Relaxed structures: Pm-3m RbMnF3(110) on F-43m GaAs(110)

1 cell of RbMnF3(110) on 2 of GaAs(110), with [1-10] along [001]; the film is strained by −4.9% and −4.9% in the plane and +3.9% along its normal. The learned potential PET-MAD placed the film on the substrate, for up to three pairs of terminations. DFT then relaxed up to 6 Å on each side of the interface, with the rest of the substrate held and the rest of the film rigid, and the same atoms of each slab alone.

The interface (24 As, 42 F, 24 Ga, 14 Mn and 14 Rb atoms), relaxed in r2SCAN+rVV10:
118
Lattice="0 5.6497 0 -7.9899 0 0 0 0 60.48" pbc="T T F"
As -4.003 1.229 7.891
As -0.008 1.229 7.891
Ga -6 2.421 8.56
Ga -2.005 2.421 8.56
Ga -3.996 0.015 10.044
Ga -0.001 0.015 10.044
As -5.995 4.246 10.144
As -2 4.246 10.144
As -3.996 1.387 12.11
As -0.001 1.387 12.11
Ga -5.992 2.811 12.141
Ga -1.998 2.811 12.141
Ga -3.995 0 14.123
Ga 0 0 14.123
As -5.992 4.237 14.123
As -1.998 4.237 14.123
As -3.995 1.412 16.121
As 0 1.412 16.121
Ga -5.992 2.825 16.121
Ga -1.998 2.825 16.121
Ga -3.995 0 18.118
Ga 0 0 18.118
As -5.992 4.237 18.118
As -1.998 4.237 18.118
As -3.995 1.412 20.116
As 0 1.412 20.116
Ga -5.992 2.825 20.116
Ga -1.998 2.825 20.116
Ga -3.995 0 22.113
Ga 0 0 22.113
As -5.992 4.237 22.113
As -1.998 4.237 22.113
As -3.995 1.412 24.111
As 0 1.412 24.111
Ga -5.992 2.825 24.111
Ga -1.998 2.825 24.111
As -5.993 4.229 26.121
As -1.998 4.229 26.121
Ga -3.995 5.646 26.098
Ga 0 5.646 26.098
As -3.995 1.448 28.076
As 0 1.447 28.075
Ga -5.993 2.858 28.163
Ga -1.998 2.858 28.163
Ga -3.995 5.45 29.84
Ga 0 5.45 29.84
As -5.993 4.114 30.259
As -1.998 4.114 30.259
F -3.994 0.789 31.619
F 0.001 0.789 31.619
Rb -5.991 2.08 33.022
Rb -1.996 2.08 33.022
Mn -7.988 4.965 33.057
Mn -3.993 4.965 33.057
F -5.991 4.938 33.336
F -1.996 4.937 33.336
F -7.988 3.488 34.509
F -3.993 3.488 34.509
F -7.988 0.701 34.618
F -3.993 0.701 34.618
Mn -7.988 2.149 36.139
Mn -3.993 2.149 36.139
F -5.991 2.156 36.169
F -1.996 2.156 36.169
Rb -5.991 4.971 36.164
Rb -1.996 4.971 36.164
F -7.988 0.747 37.695
F -3.993 0.747 37.695
F -7.988 3.572 37.695
F -3.993 3.572 37.695
Rb -5.991 2.16 39.238
Rb -1.996 2.16 39.238
Mn -7.988 4.984 39.238
F -5.991 4.984 39.238
Mn -3.993 4.984 39.238
F -1.996 4.984 39.238
F -7.988 0.747 40.781
F -3.993 0.747 40.781
F -7.988 3.572 40.781
F -3.993 3.572 40.781
Mn -7.988 2.16 42.324
F -5.991 2.16 42.324
Mn -3.993 2.16 42.324
F -1.996 2.16 42.324
Rb -5.991 4.984 42.324
Rb -1.996 4.984 42.324
F -7.988 0.747 43.866
F -3.993 0.747 43.866
F -7.988 3.572 43.866
F -3.993 3.572 43.866
Rb -5.991 2.16 45.409
Rb -1.996 2.16 45.409
Mn -7.988 4.984 45.409
F -5.991 4.984 45.409
Mn -3.993 4.984 45.409
F -1.996 4.984 45.409
F -7.988 0.747 46.952
F -3.993 0.747 46.952
F -7.988 3.572 46.952
F -3.993 3.572 46.952
Mn -7.988 2.166 48.423
F -5.991 2.169 48.421
Mn -3.993 2.166 48.422
F -1.996 2.17 48.421
Rb -5.99 4.968 48.401
Rb -1.995 4.969 48.402
F -7.989 0.727 49.824
F -3.994 0.728 49.824
F -3.995 3.479 50.003
F 0 3.48 50.004
F -5.991 4.745 51.326
F -1.996 4.744 51.326
Mn -7.987 5.004 51.26
Mn -3.992 5.004 51.259
Rb -5.993 2 51.648
Rb -1.999 2 51.648
F -3.997 0.545 52.697
F -0.001 0.545 52.697

The strained slab of Pm-3m RbMnF3(110) alone (42 F, 14 Mn and 14 Rb atoms), relaxed in r2SCAN+rVV10:
70
Lattice="0 5.6497 0 -7.9899 0 0 0 0 34.56" pbc="T T F"
F -3.994 0.924 6.721
F 0.001 0.924 6.721
Rb -5.991 2.221 7.882
Rb -1.997 2.221 7.884
F -5.991 4.923 8.075
F -1.996 4.922 8.077
Mn -7.989 5.184 8.072
Mn -3.994 5.184 8.072
F -7.988 3.666 9.473
F -3.994 3.667 9.473
F -7.989 0.851 9.648
F -3.994 0.852 9.648
Mn -7.989 2.345 11.101
F -5.991 2.337 11.137
Mn -3.994 2.345 11.101
F -1.996 2.337 11.136
Rb -5.991 5.144 11.135
Rb -1.997 5.144 11.135
F -7.989 0.939 12.652
F -3.994 0.939 12.652
F -7.989 3.763 12.652
F -3.994 3.763 12.652
Rb -5.991 2.351 14.194
Rb -1.996 2.351 14.194
Mn -7.989 5.176 14.194
F -5.991 5.176 14.194
Mn -3.994 5.176 14.194
F -1.996 5.176 14.194
F -7.989 0.939 15.737
F -3.994 0.939 15.737
F -7.989 3.763 15.737
F -3.994 3.763 15.737
Mn -7.989 2.351 17.28
F -5.991 2.351 17.28
Mn -3.994 2.351 17.28
F -1.996 2.351 17.28
Rb -5.991 5.176 17.28
Rb -1.996 5.176 17.28
F -7.989 0.939 18.823
F -3.994 0.939 18.823
F -7.989 3.763 18.823
F -3.994 3.763 18.823
Rb -5.991 2.351 20.366
Rb -1.996 2.351 20.366
Mn -7.989 5.176 20.366
F -5.991 5.176 20.366
Mn -3.994 5.176 20.366
F -1.996 5.176 20.366
F -7.989 0.939 21.909
F -3.994 0.939 21.909
F -7.989 3.763 21.909
F -3.994 3.763 21.909
Mn -7.989 2.357 23.379
F -5.991 2.361 23.378
Mn -3.994 2.357 23.379
F -1.997 2.361 23.378
Rb -5.99 5.159 23.358
Rb -1.996 5.16 23.359
F -3.994 0.919 24.781
F 0 0.918 24.78
F -3.995 3.67 24.959
F -0.001 3.671 24.96
Mn -7.988 5.195 26.216
Mn -3.993 5.195 26.216
F -5.992 4.936 26.283
F -1.996 4.935 26.283
Rb -5.993 2.191 26.604
Rb -1.999 2.191 26.605
F -3.998 0.736 27.654
F -0.002 0.736 27.654
